Relaxed structures from a DFT study of Al(CH3CH(CH2)CH3)F adsorbed on Al/Rh-terminated RhAl(110)

They can include metastable forms and reference structures, such as a clean host or a free molecule. Learned potentials proposed many of the starting structures, and made any amorphous part.

A slab (Al33C4FH9Rh32), relaxed in rev-vdW-DF2 with the first 32 atoms held:
79
Lattice="10.3569 0 0 -3.4523 9.7646 0 0 0 25" pbc="T T F"
Rh 0.863 1.221 6
Al 3.452 1.221 6
Rh 6.042 1.221 6
Al 8.631 1.221 6
Al 0 3.662 6
Rh 2.589 3.662 6
Al 5.178 3.662 6
Rh 7.768 3.662 6
Rh -0.863 6.103 6
Al 1.726 6.103 6
Rh 4.315 6.103 6
Al 6.905 6.103 6
Al -1.726 8.544 6
Rh 0.863 8.544 6
Al 3.452 8.544 6
Rh 6.042 8.544 6
Al 0 0 8.114
Rh 2.589 0 8.114
Al 5.178 0 8.114
Rh 7.768 0 8.114
Rh -0.863 2.441 8.114
Al 1.726 2.441 8.114
Rh 4.315 2.441 8.114
Al 6.905 2.441 8.114
Al -1.726 4.882 8.114
Rh 0.863 4.882 8.114
Al 3.452 4.882 8.114
Rh 6.042 4.882 8.114
Rh -2.589 7.324 8.114
Al 0 7.324 8.114
Rh 2.589 7.324 8.114
Al 5.179 7.324 8.114
Rh 0.872 1.223 10.205
Rh 6.041 1.224 10.179
Al 8.632 1.217 10.234
Al -0.001 3.663 10.245
Rh 2.59 3.653 10.204
Al 5.179 3.667 10.245
Rh 7.759 3.668 10.181
Rh -0.872 6.11 10.181
Al 1.73 6.104 10.234
Rh 4.322 6.098 10.188
Al -1.73 8.543 10.247
Rh 0.86 8.544 10.179
Al 3.457 8.541 10.242
Rh 6.048 8.54 10.188
Al 3.447 1.224 10.266
Al 6.905 6.104 10.254
Rh 9.461 2.441 12.228
Rh 0.853 4.914 12.228
Rh 2.595 7.313 12.241
Rh 4.328 9.763 12.241
Rh 2.616 0.016 12.302
Rh 4.311 2.413 12.299
Rh 6.035 4.871 12.261
Rh -2.58 7.335 12.261
Al 8.629 4.884 12.415
Al 5.18 7.323 12.428
Al 1.755 9.745 12.379
Al 0.025 0.011 12.456
Al 6.877 2.431 12.46
Al 3.45 4.856 12.456
Al 0.002 7.354 12.462
Al 1.644 2.499 12.629
Al 3.377 1.289 14.397
F 1.866 2.344 14.512
H 6.451 0.744 15.181
H 1.542 8.4 15.195
C 6.362 0.788 16.282
C 3.83 1 16.295
C 1.484 8.478 16.296
H 6.446 1.844 16.581
H 0.533 8.021 16.612
C 5.041 0.171 16.747
H 7.226 0.245 16.696
H 2.901 0.576 16.727
H 3.9 2.026 16.705
H 2.307 7.871 16.705
H 5.051 0.172 17.855

A slab (Al33C4FH9Rh32), relaxed in rev-vdW-DF2 with the first 32 atoms held:
79
Lattice="10.3569 0 0 -3.4523 9.7646 0 0 0 25" pbc="T T F"
Rh 0.863 1.221 6
Al 3.452 1.221 6
Rh 6.042 1.221 6
Al 8.631 1.221 6
Al 0 3.662 6
Rh 2.589 3.662 6
Al 5.178 3.662 6
Rh 7.768 3.662 6
Rh -0.863 6.103 6
Al 1.726 6.103 6
Rh 4.315 6.103 6
Al 6.905 6.103 6
Al -1.726 8.544 6
Rh 0.863 8.544 6
Al 3.452 8.544 6
Rh 6.042 8.544 6
Al 0 0 8.114
Rh 2.589 0 8.114
Al 5.178 0 8.114
Rh 7.768 0 8.114
Rh -0.863 2.441 8.114
Al 1.726 2.441 8.114
Rh 4.315 2.441 8.114
Al 6.905 2.441 8.114
Al -1.726 4.882 8.114
Rh 0.863 4.882 8.114
Al 3.452 4.882 8.114
Rh 6.042 4.882 8.114
Rh -2.589 7.324 8.114
Al 0 7.324 8.114
Rh 2.589 7.324 8.114
Al 5.179 7.324 8.114
Rh 0.869 1.217 10.188
Al 3.447 1.219 10.244
Rh 6.038 1.22 10.18
Al 8.635 1.218 10.242
Al 0.001 3.659 10.235
Rh 2.598 3.663 10.203
Rh 7.768 3.665 10.18
Rh -0.872 6.108 10.182
Al 1.725 6.103 10.246
Rh 4.316 6.095 10.203
Al 6.905 6.108 10.244
Al 3.456 8.544 10.233
Rh 6.048 8.54 10.187
Rh 0.855 8.551 10.181
Al 5.174 3.666 10.262
Al -1.727 8.544 10.254
Rh -0.848 2.44 12.241
Rh 0.832 4.882 12.231
Rh 2.579 7.354 12.231
Rh 4.322 9.751 12.238
Rh 2.598 0.01 12.26
Rh 4.341 2.459 12.298
Rh 6.034 4.855 12.294
Rh 7.76 7.311 12.261
Al 6.936 2.419 12.386
Al -0.002 7.324 12.416
Al -3.45 9.764 12.429
Al 5.182 0.032 12.455
Al 1.753 2.455 12.459
Al 8.603 4.868 12.465
Al 5.175 7.296 12.456
Al 3.366 4.944 12.642
Al 5.078 3.716 14.38
F 3.608 4.782 14.555
H 7.287 1.934 15.051
H 5.073 0.765 15.439
C 6.78 1.998 16.043
H 3.016 9.597 16.038
C 5.936 3.286 16.095
C 5.893 0.76 16.178
H 6.58 4.158 16.318
H 5.198 3.23 16.915
H 8.496 1.071 17.028
H 8.572 2.849 16.953
C 7.896 1.992 17.09
H 5.43 0.73 17.178
H 7.471 2.055 18.105

A slab (Al33C4FH9Rh32), relaxed in rev-vdW-DF2 with the first 32 atoms held:
79
Lattice="10.3569 0 0 -3.4523 9.7646 0 0 0 25" pbc="T T F"
Rh 0.863 1.221 6
Al 3.452 1.221 6
Rh 6.042 1.221 6
Al 8.631 1.221 6
Al 0 3.662 6
Rh 2.589 3.662 6
Al 5.178 3.662 6
Rh 7.768 3.662 6
Rh -0.863 6.103 6
Al 1.726 6.103 6
Rh 4.315 6.103 6
Al 6.905 6.103 6
Al -1.726 8.544 6
Rh 0.863 8.544 6
Al 3.452 8.544 6
Rh 6.042 8.544 6
Al 0 0 8.114
Rh 2.589 0 8.114
Al 5.178 0 8.114
Rh 7.768 0 8.114
Rh -0.863 2.441 8.114
Al 1.726 2.441 8.114
Rh 4.315 2.441 8.114
Al 6.905 2.441 8.114
Al -1.726 4.882 8.114
Rh 0.863 4.882 8.114
Al 3.452 4.882 8.114
Rh 6.042 4.882 8.114
Rh -2.589 7.324 8.114
Al 0 7.324 8.114
Rh 2.589 7.324 8.114
Al 5.179 7.324 8.114
Rh 0.865 1.212 10.203
Al 3.453 1.226 10.245
Rh 6.033 1.226 10.181
Al 8.631 1.221 10.246
Al 0.003 3.661 10.235
Rh 2.595 3.658 10.188
Rh 7.76 3.669 10.182
Rh -0.865 6.102 10.18
Al 1.73 6.099 10.242
Rh 4.322 6.099 10.187
Al 6.901 6.101 10.244
Rh 0.862 8.547 10.18
Al 3.454 8.541 10.234
Rh 6.05 8.546 10.203
Al 5.179 3.662 10.254
Al -1.731 8.547 10.263
Rh 7.737 -0.001 12.231
Rh -0.872 2.47 12.232
Rh 0.87 4.868 12.241
Rh 2.605 7.322 12.238
Rh 4.309 2.429 12.26
Rh 6.051 4.894 12.261
Rh -2.565 7.34 12.294
Rh -0.871 9.735 12.298
Al 6.904 2.443 12.416
Al 3.455 4.881 12.428
Al 0.032 7.301 12.385
Al 1.723 2.411 12.46
Al -1.722 4.913 12.465
Al 5.204 7.336 12.457
Al 1.698 9.751 12.456
Al 10.27 0.061 12.645
Al -1.804 8.623 14.38
F -3.3 9.65 14.56
H 0.582 7.096 15.004
H 1.026 9.546 15.466
C 0.373 7.529 16.012
H 2.343 8.481 16.019
C -1.109 7.939 16.088
C 1.286 8.744 16.177
H -1.741 7.059 16.317
H 0.119 5.53 16.853
H 1.788 6.147 16.942
H -1.27 8.656 16.913
C 0.727 6.432 17.02
H 1.184 9.162 17.193
H 0.541 6.781 18.049

A slab (Al33C4FH9Rh32), relaxed in rev-vdW-DF2 with the first 32 atoms held:
79
Lattice="10.3569 0 0 -3.4523 9.7646 0 0 0 25" pbc="T T F"
Rh 0.863 1.221 6
Al 3.452 1.221 6
Rh 6.042 1.221 6
Al 8.631 1.221 6
Al 0 3.662 6
Rh 2.589 3.662 6
Al 5.178 3.662 6
Rh 7.768 3.662 6
Rh -0.863 6.103 6
Al 1.726 6.103 6
Rh 4.315 6.103 6
Al 6.905 6.103 6
Al -1.726 8.544 6
Rh 0.863 8.544 6
Al 3.452 8.544 6
Rh 6.042 8.544 6
Al 0 0 8.114
Rh 2.589 0 8.114
Al 5.178 0 8.114
Rh 7.768 0 8.114
Rh -0.863 2.441 8.114
Al 1.726 2.441 8.114
Rh 4.315 2.441 8.114
Al 6.905 2.441 8.114
Al -1.726 4.882 8.114
Rh 0.863 4.882 8.114
Al 3.452 4.882 8.114
Rh 6.042 4.882 8.114
Rh -2.589 7.324 8.114
Al 0 7.324 8.114
Rh 2.589 7.324 8.114
Al 5.179 7.324 8.114
Rh 0.872 1.215 10.181
Al 3.452 1.215 10.244
Rh 6.04 1.229 10.203
Al 8.631 1.22 10.246
Al -0.002 3.665 10.234
Rh 2.59 3.658 10.18
Rh 7.76 3.66 10.203
Rh -0.869 6.107 10.187
Al 1.722 6.106 10.242
Rh 4.318 6.104 10.18
Al 6.909 6.105 10.245
Rh 0.858 8.548 10.188
Al 3.449 8.545 10.235
Rh 6.049 8.537 10.182
Al 5.184 3.659 10.263
Al -1.726 8.543 10.254
Rh -0.832 2.442 12.231
Rh 0.848 4.884 12.239
Rh 2.583 7.338 12.241
Rh 4.325 9.736 12.232
Rh 2.596 0.012 12.26
Rh 4.323 2.471 12.297
Rh 6.017 4.865 12.295
Rh 7.758 7.312 12.261
Al 3.42 4.905 12.386
Al -0.002 7.325 12.429
Al -3.451 9.763 12.416
Al 5.182 0.03 12.46
Al 1.754 2.455 12.455
Al 8.605 4.87 12.457
Al 5.174 7.293 12.465
Al 6.991 2.38 12.645
Al 5.256 3.583 14.381
F 6.753 2.555 14.559
H 2.819 5.039 15.04
H 2.474 2.564 15.454
H 1.124 3.563 16.049
C 3.053 4.595 16.037
C 4.552 4.245 16.093
C 2.193 3.34 16.186
H 5.15 5.15 16.315
H 4.751 3.535 16.916
H 3.237 6.582 16.923
H 1.594 5.899 17.009
C 2.666 5.654 17.073
H 2.326 2.904 17.19
H 2.872 5.289 18.092

A slab (Al33C4FH9Rh32), relaxed in rev-vdW-DF2 with the first 32 atoms held:
79
Lattice="10.3569 0 0 -3.4523 9.7646 0 0 0 25" pbc="T T F"
Rh 0.863 1.221 6
Al 3.452 1.221 6
Rh 6.042 1.221 6
Al 8.631 1.221 6
Al 0 3.662 6
Rh 2.589 3.662 6
Al 5.178 3.662 6
Rh 7.768 3.662 6
Rh -0.863 6.103 6
Al 1.726 6.103 6
Rh 4.315 6.103 6
Al 6.905 6.103 6
Al -1.726 8.544 6
Rh 0.863 8.544 6
Al 3.452 8.544 6
Rh 6.042 8.544 6
Al 0 0 8.114
Rh 2.589 0 8.114
Al 5.178 0 8.114
Rh 7.768 0 8.114
Rh -0.863 2.441 8.114
Al 1.726 2.441 8.114
Rh 4.315 2.441 8.114
Al 6.905 2.441 8.114
Al -1.726 4.882 8.114
Rh 0.863 4.882 8.114
Al 3.452 4.882 8.114
Rh 6.042 4.882 8.114
Rh -2.589 7.324 8.114
Al 0 7.324 8.114
Rh 2.589 7.324 8.114
Al 5.179 7.324 8.114
Rh 0.861 1.22 10.18
Al 3.457 1.217 10.242
Rh 6.048 1.217 10.188
Al 8.627 1.219 10.245
Rh 2.589 3.665 10.18
Al 5.181 3.659 10.234
Rh 7.776 3.664 10.204
Rh -0.862 6.095 10.203
Al 1.727 6.109 10.243
Rh 4.307 6.109 10.181
Al 6.905 6.104 10.247
Al -1.723 8.543 10.235
Rh 0.868 8.54 10.188
Rh 6.034 8.551 10.182
Al -0.005 3.665 10.262
Al 3.453 8.545 10.254
Rh 4.331 2.44 12.239
Rh 6.011 4.882 12.232
Rh -2.598 7.352 12.232
Rh -0.856 9.751 12.241
Rh 7.777 0.012 12.261
Rh -0.838 2.459 12.296
Rh 0.856 4.854 12.295
Rh 2.583 7.313 12.259
Al 1.758 2.419 12.385
Al 5.178 7.326 12.417
Al 1.728 9.763 12.429
Al 0.005 0.031 12.466
Al 6.931 2.454 12.457
Al 3.425 4.87 12.454
Al -0.004 7.294 12.459
Al 8.545 4.943 12.646
Al -0.072 3.745 14.38
F -1.572 4.767 14.561
H 2.414 2.367 15.028
H 2.672 4.851 15.435
C 2.169 2.803 16.026
H 4.061 3.903 16.027
C 0.659 3.1 16.089
C 2.984 4.088 16.169
H 0.095 2.174 16.312
H 2.059 0.813 16.917
H 0.439 3.801 16.914
H 3.679 1.551 16.99
C 2.6 1.76 17.061
H 2.841 4.522 17.172
H 2.388 2.12 18.081
